Relaxed point defects in Ca4Ba3BrClH12 (P-6)

Each is one defect in a periodic cell, named by the atoms that it adds and removes. Nearby atoms may have rearranged, and its site needn't be the most stable one. Unless it was free, the lattice is the bulk crystal's, which may come from another functional.

Ca in place of one Br atom (Ba9Br2Ca13Cl3H36, charge -1), loosely relaxed in r2SCAN:
63
Lattice="5.008 -8.6741 0 -5.008 -8.6741 0 0 0 -11.6932" pbc="T T T"
H 2.547 -11.989 -11.69
H -3.027 -9.807 -11.691
Ca -4.952 -8.644 -11.692
Ba -2.428 -5.916 -11.685
H 0.725 -9.879 -10.184
H 1.207 -13.173 -9.979
Cl 0.041 -5.844 -9.766
Ca -0.968 -14.092 -9.704
H -2.181 -11.967 -9.741
Ca 2.751 -10.947 -9.658
Ca -1.766 -9.62 -9.733
H -3.434 -7.849 -9.711
H 3.568 -7.804 -9.677
H 0.034 -1.684 -9.689
H 0.028 -15.021 -7.791
H -1.046 -8.316 -7.838
Ba 1.5 -7.747 -7.768
Ba -2.454 -6.012 -7.826
H 2.712 -5.43 -7.751
H -1.656 -3.572 -7.793
Ba 0.967 -3.515 -7.815
Br 0.042 -11.519 -7.749
H -3.013 -9.837 -7.745
H 3.039 -9.767 -7.732
Ca -4.98 -8.65 -7.715
Ca -0.831 -13.873 -5.853
H -2.373 -11.953 -5.871
Ca 2.436 -11.119 -5.854
Ca -1.572 -9.69 -5.857
H -3.412 -7.864 -5.852
H -0.103 -1.712 -5.87
H 1.538 -13.434 -5.849
H 0.863 -9.287 -5.849
H 3.61 -7.68 -5.843
Cl -0.05 -5.81 -5.848
Br 0.019 -11.522 -3.955
H -3.027 -9.837 -3.974
H 3.046 -9.779 -3.973
Ca -4.986 -8.643 -3.997
H 2.701 -5.445 -3.971
H 0.023 -15.016 -3.911
H -1.062 -8.323 -3.855
Ba 1.482 -7.763 -3.914
Ba -2.46 -6.02 -3.862
H -1.661 -3.58 -3.902
Ba 0.974 -3.51 -3.939
Ca -0.985 -14.077 -2.014
H -2.276 -11.986 -2.027
Ca 2.75 -10.968 -2.037
Ca -1.802 -9.64 -1.981
H -3.482 -7.874 -2.004
H 3.527 -7.797 -2.016
H 0.032 -1.724 -1.99
Cl 0.032 -5.784 -1.934
H 1.247 -13.166 -1.741
H 0.752 -9.861 -1.554
H 0.053 -15.017 -0.016
Ca 0.332 -11.659 0
H 3.163 -9.748 0
H -1.107 -8.352 -0.017
Ba 1.424 -7.869 -0.008
H 2.754 -5.589 0
Ba 1.282 -3.553 -0.002

Ca in place of one H atom (Ba9Br3Ca13Cl3H35, charge +1, atomic moments summing to 0.6 μB), loosely relaxed in r2SCAN:
63
Lattice="5.008 -8.6741 0 -5.008 -8.6741 0 0 0 -11.6932" pbc="T T T"
H 3.42 -9.556 -11.453
H 0.046 -15.532 -11.277
H -3.49 -9.562 -11.187
Cl 0.008 -5.753 -9.751
Ca -0.88 -13.903 -9.746
H 1.514 -13.485 -9.746
H -2.376 -11.903 -9.744
Ca 2.415 -11.281 -9.747
Ca -1.485 -9.675 -9.746
H 0.978 -9.325 -9.744
Ca 4.834 -8.743 -9.739
H 3.101 -7.283 -9.747
H -0.345 -2.343 -9.748
H -3.48 -9.559 -8.28
H 0.042 -15.539 -8.212
H 3.434 -9.562 -8.022
Br 0.03 -11.545 -7.79
Ba 1.557 -7.722 -7.783
Ba -2.475 -6.138 -7.792
Ba 0.916 -3.445 -7.795
H -1.03 -8.434 -7.744
H 2.825 -5.335 -7.711
H -1.758 -3.583 -7.72
Ca -4.895 -8.582 -6.844
H 1.5 -13.448 -5.854
H -2.36 -11.792 -5.856
Cl 0.035 -5.763 -5.851
Ca -0.857 -13.77 -5.766
Ca 2.468 -11.182 -5.781
H 1.025 -9.329 -5.833
Ca -1.382 -9.656 -5.738
H 3.564 -7.564 -5.659
H -0.175 -1.81 -5.71
H -3.184 -7.99 -5.631
H 0.062 -14.983 -3.906
Br 0.072 -11.556 -3.904
H -2.935 -9.83 -3.903
H 3.092 -9.769 -3.897
Ca -4.907 -8.562 -3.891
H -0.92 -8.327 -3.9
Ba 1.591 -7.717 -3.894
Ba -2.449 -6.039 -3.901
H 2.762 -5.3 -3.903
H -1.681 -3.588 -3.898
Ba 0.966 -3.436 -3.901
H -3.208 -7.99 -2.171
Ca -1.379 -9.658 -2.066
H 3.582 -7.565 -2.143
H -0.182 -1.817 -2.08
Ca -0.86 -13.772 -2.037
H -2.353 -11.798 -1.952
Ca 2.463 -11.182 -2.017
H 1.023 -9.33 -1.964
H 1.492 -13.454 -1.944
Cl 0.037 -5.761 -1.949
Ca -4.9 -8.595 -0.935
H -1.036 -8.438 -0.066
H 2.826 -5.341 -0.089
H -1.755 -3.581 -0.083
Br 0.025 -11.551 -0.007
Ba 1.546 -7.724 -0.015
Ba -2.473 -6.141 -0.003
Ba 0.93 -3.442 -0.009

Ca in place of one H atom (Ba9Br3Ca13Cl3H35, charge +3), loosely relaxed in r2SCAN:
63
Lattice="5.008 -8.6741 0 -5.008 -8.6741 0 0 0 -11.6932" pbc="T T T"
H -0.135 -15.49 -11.67
H -1.75 -3.535 -11.681
Ba 0.919 -3.432 -11.667
Br 0.166 -11.657 -11.622
H 3.422 -9.374 -11.236
H -3.375 -9.029 -11.099
Ca -1.027 -13.735 -9.751
H -2.368 -11.763 -9.762
H -0.137 -2.011 -9.774
Ca -0.098 -16.951 -9.72
H 1.044 -14.777 -9.736
Ca 2.595 -10.963 -9.749
Ca -1.314 -9.704 -9.749
H 0.981 -9.223 -9.746
H 3.068 -7.072 -9.745
Cl -0.098 -5.793 -9.748
H -3.402 -9.129 -8.309
H 3.437 -9.387 -8.235
Br 0.152 -11.657 -7.873
Ba 0.919 -3.416 -7.851
H -0.136 -15.516 -7.794
Ba 1.594 -7.636 -7.769
H -1.761 -3.549 -7.83
H -0.982 -8.444 -7.743
Ba -2.53 -6.196 -7.72
H 2.767 -5.241 -7.718
Ca -0.019 -0.144 -6.807
H -2.389 -11.695 -5.937
H 1.062 -9.372 -5.87
Cl 0.025 -5.727 -5.87
Ca -0.851 -13.827 -5.791
H 1.5 -13.525 -5.832
Ca 2.415 -11.306 -5.754
Ca -1.347 -9.663 -5.752
H -0.249 -2.035 -5.786
H -3.326 -7.945 -5.657
H 3.638 -7.599 -5.572
Ca 0.061 -17.183 -3.87
H 0.095 -14.947 -3.883
Br 0.026 -11.591 -3.902
H -2.993 -9.782 -3.918
H 3.132 -9.814 -3.923
H -0.907 -8.362 -3.908
Ba 1.597 -7.742 -3.905
Ba -2.388 -6.113 -3.895
H 2.777 -5.328 -3.893
H -1.701 -3.656 -3.897
Ba 0.991 -3.451 -3.898
H 3.64 -7.626 -2.19
Ca 2.42 -11.296 -2.052
Ca -1.337 -9.661 -2.066
H -3.319 -7.966 -2.119
Ca -0.844 -13.822 -2.001
H 1.507 -13.523 -1.962
H -0.231 -1.963 -2.041
H -2.387 -11.678 -1.862
H 1.062 -9.372 -1.937
Cl 0.025 -5.74 -1.932
Ca 0.001 -0.135 -0.919
H -0.98 -8.452 -0.073
Ba -2.528 -6.19 -0.07
H 2.766 -5.244 -0.09
Ba 1.599 -7.64 -0.026

Ca in place of one H atom (Ba9Br3Ca13Cl3H35, charge -1, atomic moments summing to 0.7 μB), loosely relaxed in r2SCAN:
63
Lattice="5.008 -8.6741 0 -5.008 -8.6741 0 0 0 -11.6932" pbc="T T T"
Ba -2.518 -6.168 -11.689
H -0.1 -15.46 -11.628
Br 0.079 -11.568 -11.627
H -1.721 -3.653 -11.599
H -0.074 -1.623 -10.211
Ca 2.685 -10.786 -9.897
H -2.468 -11.765 -9.775
Cl 0.092 -5.731 -9.75
H 0.949 -14.38 -9.693
Ca -1.082 -13.564 -9.737
Ca -1.505 -9.57 -9.741
H 1.042 -9.192 -9.739
H 3.083 -6.878 -9.665
Ca -0.023 -16.634 -9.452
H 3.747 -9.392 -8.016
H -1.744 -3.428 -7.979
Br 0.128 -11.545 -7.874
H -0.802 -8.326 -7.858
Ba -2.405 -6.015 -7.822
Ba 0.893 -3.339 -7.836
H -2.954 -9.786 -7.675
Ba 1.707 -7.671 -7.74
H 2.767 -5.207 -7.667
H -0.016 -15.415 -7.51
Ca -4.573 -8.731 -6.472
H -2.594 -7.759 -6.026
H -2.371 -11.905 -5.888
Ca -1.38 -9.655 -5.949
H 1.008 -9.357 -5.861
H 1.501 -13.44 -5.825
Ca 2.41 -11.25 -5.761
Cl 0.067 -5.718 -5.843
H -0.367 -2.095 -5.817
Ca -0.822 -13.95 -5.745
H 3.534 -7.728 -5.496
H -3.46 -9.589 -4.556
Ba 0.961 -3.415 -3.966
Br -0.033 -11.564 -3.9
Ba 1.427 -7.796 -3.864
Ba -2.53 -6.231 -3.932
H 2.695 -5.383 -3.863
H -1.732 -3.694 -3.883
H 2.901 -9.87 -3.845
H -1.065 -8.487 -3.827
H -0.023 -14.955 -3.715
Ca 4.743 -8.515 -3.584
H -0.185 -1.885 -2.11
Ca -0.865 -13.837 -1.951
H -2.375 -11.865 -2.001
Ca 2.374 -11.259 -1.987
H -3.417 -8.059 -2.05
H 3.481 -7.597 -1.987
Cl -0.016 -5.769 -1.985
H 1.451 -13.493 -1.924
H 0.869 -9.337 -1.935
Ca -1.433 -9.684 -1.841
Ca 0.011 -0.299 -0.522
H 2.975 -9.884 -0.308
H -2.929 -9.907 -0.16
H 2.787 -5.238 -0.096
Ba 0.957 -3.493 -0.075
H -0.918 -8.33 -0.021
Ba 1.67 -7.679 -0.024

Ca in place of one H atom (Ba9Br3Ca13Cl3H35, charge -3, atomic moments summing to 0.7 μB), relaxed in r2SCAN:
63
Lattice="5.008 -8.6741 0 -5.008 -8.6741 0 0 0 -11.6932" pbc="T T T"
Br 0.062 -11.476 -11.658
Ca -1.142 -13.384 -9.751
Ca 2.665 -10.825 -9.763
H 0.975 -9.175 -9.759
H 3.036 -6.688 -9.759
Ca 0.072 -16.193 -9.725
H 1.036 -14.053 -9.748
H -2.529 -11.668 -9.744
Ca -1.706 -9.475 -9.741
Cl 0.051 -5.857 -9.746
H -0.471 -3.093 -9.734
Br 0.096 -11.482 -7.848
Ba 1.682 -7.694 -7.799
Ba 0.836 -3.386 -7.773
H -0.931 -8.318 -7.695
Ba -2.39 -6.087 -7.716
H 2.761 -5.175 -7.691
H 0.014 -15.283 -7.621
H -1.757 -3.609 -7.591
H -2.95 -9.87 -7.516
H 3.1 -9.834 -7.523
Ca -4.914 -8.822 -7.072
Ca -0.824 -13.889 -5.829
H 1.454 -13.449 -5.808
H -2.269 -11.966 -5.799
Ca 2.425 -11.148 -5.789
Ca -1.482 -9.689 -5.825
H 0.903 -9.294 -5.817
Cl 0.102 -5.781 -5.804
H -3.324 -7.952 -5.617
H 3.626 -7.659 -5.637
H -0.163 -1.834 -5.593
H 0.074 -15.003 -3.902
Br 0.06 -11.561 -3.896
H -2.928 -9.876 -3.901
H 2.997 -9.82 -3.899
Ca -4.936 -8.658 -3.895
H -0.978 -8.324 -3.898
Ba 1.56 -7.786 -3.899
Ba -2.44 -6.077 -3.885
H 2.788 -5.411 -3.9
H -1.657 -3.619 -3.889
Ba 1.05 -3.484 -3.904
H -3.324 -7.94 -2.165
H 3.624 -7.664 -2.152
H -0.158 -1.827 -2.199
Ca -0.831 -13.886 -1.973
H 1.448 -13.454 -1.982
H -2.284 -11.967 -2.005
Ca 2.428 -11.158 -1.991
Ca -1.48 -9.694 -1.98
H 0.928 -9.309 -1.979
Cl 0.112 -5.781 -2.002
Ca -4.92 -8.818 -0.709
H -2.948 -9.859 -0.291
H 3.101 -9.826 -0.268
H -0.01 -15.29 -0.153
H -0.917 -8.321 -0.113
Ba -2.395 -6.106 -0.095
H 2.751 -5.174 -0.119
H -1.798 -3.597 -0.12
Ba 1.681 -7.686 -0.018
Ba 0.827 -3.383 -0.019

Ca in place of one H atom (Ba9Br3Ca13Cl3H35, charge +2, atomic moments summing to 0.3 μB), relaxed in r2SCAN:
63
Lattice="5.008 -8.6741 0 -5.008 -8.6741 0 0 0 -11.6932" pbc="T T T"
H 3.473 -9.542 -11.449
H 0.075 -15.528 -11.275
H -3.467 -9.567 -11.22
Ca -0.887 -13.872 -9.743
H 1.524 -13.462 -9.748
H -2.386 -11.913 -9.747
Ca 2.414 -11.261 -9.748
Ca -1.474 -9.689 -9.744
H 0.99 -9.319 -9.746
Ca 4.87 -8.738 -9.744
H 3.132 -7.286 -9.744
Cl 0.029 -5.769 -9.747
H -0.33 -2.337 -9.748
H -3.468 -9.569 -8.274
H 0.06 -15.494 -8.175
H 3.476 -9.541 -8.033
Br 0.03 -11.548 -7.781
Ba 1.569 -7.727 -7.783
Ba -2.439 -6.101 -7.788
Ba 0.932 -3.445 -7.802
H -1.029 -8.432 -7.743
H 2.822 -5.339 -7.695
H -1.75 -3.555 -7.694
Ca -4.868 -8.582 -6.871
H 1.431 -13.546 -5.858
H -2.383 -11.77 -5.853
Ca -0.883 -13.745 -5.77
Ca 2.421 -11.205 -5.771
H 1.013 -9.331 -5.828
Cl 0.047 -5.76 -5.848
Ca -1.391 -9.649 -5.744
H -3.18 -7.948 -5.667
H 3.606 -7.593 -5.648
H -0.166 -1.722 -5.636
H 0.053 -15.046 -3.899
Br 0.048 -11.56 -3.901
H -2.97 -9.807 -3.898
H 2.999 -9.81 -3.9
Ca 4.992 -8.684 -3.899
H -0.917 -8.343 -3.898
Ba 1.58 -7.715 -3.9
Ba -2.428 -6.104 -3.899
H 2.762 -5.301 -3.905
H -1.703 -3.617 -3.9
Ba 0.976 -3.44 -3.9
H 3.606 -7.589 -2.151
H -0.168 -1.727 -2.16
Ca -1.391 -9.649 -2.053
H -3.183 -7.947 -2.125
Ca -0.886 -13.738 -2.041
Ca 2.418 -11.208 -2.031
H 1.016 -9.331 -1.971
Cl 0.049 -5.765 -1.951
H 1.428 -13.547 -1.938
H -2.382 -11.773 -1.95
Ca -4.876 -8.586 -0.926
H -1.027 -8.434 -0.054
H 2.833 -5.344 -0.109
H -1.751 -3.56 -0.11
Br 0.028 -11.547 -0.02
Ba 1.57 -7.728 -0.015
Ba -2.44 -6.11 -0.008
Ba 0.935 -3.447 0

Ca in place of one H atom (Ba9Br3Ca13Cl3H35, charge -2, atomic moments summing to 1 μB), relaxed in r2SCAN:
63
Lattice="5.008 -8.6741 0 -5.008 -8.6741 0 0 0 -11.6932" pbc="T T T"
Br 0.069 -11.584 -11.636
Ba -2.494 -6.018 -11.597
H -0.123 -1.506 -10.374
Ca 2.705 -10.771 -9.944
Ca -0.099 -16.526 -9.67
H 0.804 -14.372 -9.746
Ca -1.158 -13.504 -9.701
H -2.528 -11.705 -9.72
Ca -1.625 -9.491 -9.663
H 0.945 -9.19 -9.729
H 2.996 -6.81 -9.707
Cl 0.159 -5.746 -9.725
H 3.61 -9.231 -8.27
Ba -2.482 -5.773 -7.907
Br 0.113 -11.551 -7.828
Ba 1.628 -7.671 -7.761
Ba 0.881 -3.334 -7.745
H -1.704 -3.249 -7.715
H -0.008 -15.258 -7.59
H -0.965 -8.269 -7.631
H 2.732 -5.208 -7.641
H -2.883 -9.895 -7.473
Ca -4.689 -8.676 -6.908
Ca -0.821 -13.918 -5.805
H 1.526 -13.452 -5.794
H -2.339 -11.997 -5.809
Ca -1.465 -9.727 -5.751
H 1.041 -9.375 -5.841
Cl 0.019 -5.749 -5.836
Ca 2.43 -11.219 -5.702
H 3.574 -7.703 -5.648
H -0.202 -1.802 -5.613
H -3.275 -8.159 -5.358
H 0.059 -15.073 -3.898
Br 0.024 -11.615 -3.879
H 2.961 -9.872 -3.864
H -0.967 -8.385 -3.884
Ba 1.546 -7.805 -3.895
Ba -2.452 -6.167 -3.89
H 2.778 -5.453 -3.875
H -1.678 -3.671 -3.883
Ba 1.033 -3.551 -3.886
H -2.921 -9.996 -3.795
Ca 0.048 -0.089 -3.815
H -3.413 -8.025 -2.156
H 3.588 -7.718 -2.15
H -0.179 -1.92 -2.181
Ca -0.802 -13.971 -1.951
H 1.477 -13.53 -1.962
H -2.318 -12.033 -1.956
Ca 2.382 -11.225 -2.002
H 0.844 -9.331 -1.988
Cl 0.008 -5.816 -1.972
Ca -1.516 -9.691 -1.924
Ca 0 -0.274 -0.672
H 2.926 -9.826 -0.382
H -2.971 -9.911 -0.235
H -0.055 -15.429 -0.118
H 2.777 -5.268 -0.114
H -1.653 -3.543 -0.124
Ba 0.946 -3.478 -0.063
H -0.976 -8.306 -0.003
Ba 1.621 -7.708 -0.033

Ca in place of one H atom (Ba9Br3Ca13Cl3H35, charge -4, atomic moments summing to 1.1 μB), relaxed in r2SCAN:
63
Lattice="5.008 -8.6741 0 -5.008 -8.6741 0 0 0 -11.6932" pbc="T T T"
Br 0.06 -11.475 -11.647
Ca 2.675 -10.815 -9.76
H 0.955 -9.182 -9.753
H 3.042 -6.689 -9.751
Ca 0.067 -16.201 -9.746
H 1.004 -14.063 -9.742
Ca -1.15 -13.385 -9.74
H -2.523 -11.662 -9.74
Ca -1.711 -9.474 -9.746
Cl 0.068 -5.853 -9.741
H -0.458 -3.077 -9.739
Br 0.092 -11.484 -7.846
Ba 1.678 -7.697 -7.785
Ba 0.823 -3.395 -7.774
H -0.923 -8.318 -7.696
Ba -2.379 -6.074 -7.713
H 2.761 -5.177 -7.685
H 0.005 -15.285 -7.625
H -1.776 -3.599 -7.63
H -2.938 -9.873 -7.532
H 3.097 -9.833 -7.515
Ca -4.913 -8.822 -7.062
Ca -0.823 -13.893 -5.822
H 1.453 -13.447 -5.807
H -2.269 -11.975 -5.803
Ca 2.434 -11.161 -5.788
Ca -1.491 -9.69 -5.822
H 0.915 -9.315 -5.814
Cl 0.109 -5.771 -5.805
H -3.321 -7.981 -5.609
H 3.624 -7.644 -5.642
H -0.177 -1.874 -5.626
H 0.079 -14.994 -3.898
Br 0.058 -11.563 -3.898
H -2.906 -9.902 -3.915
H 3.011 -9.816 -3.898
Ca -4.906 -8.644 -3.897
H -0.97 -8.327 -3.903
Ba 1.567 -7.769 -3.904
Ba -2.415 -6.08 -3.882
H 2.786 -5.399 -3.899
H -1.666 -3.621 -3.88
Ba 1.022 -3.482 -3.905
H -3.317 -8.02 -2.208
H 3.613 -7.646 -2.156
H -0.173 -1.878 -2.168
Ca -0.82 -13.892 -1.969
H 1.455 -13.427 -1.971
H -2.283 -11.975 -2.007
Ca 2.427 -11.139 -1.993
Ca -1.494 -9.686 -1.983
H 0.903 -9.306 -1.986
Cl 0.104 -5.787 -1.987
Ca -4.917 -8.814 -0.743
H -2.945 -9.869 -0.269
H 3.085 -9.799 -0.285
H 0.01 -15.293 -0.173
H -0.932 -8.307 -0.106
Ba -2.386 -6.052 -0.05
H 2.759 -5.174 -0.112
H -1.798 -3.554 -0.106
Ba 1.682 -7.674 -0.015
Ba 0.829 -3.395 -0.022
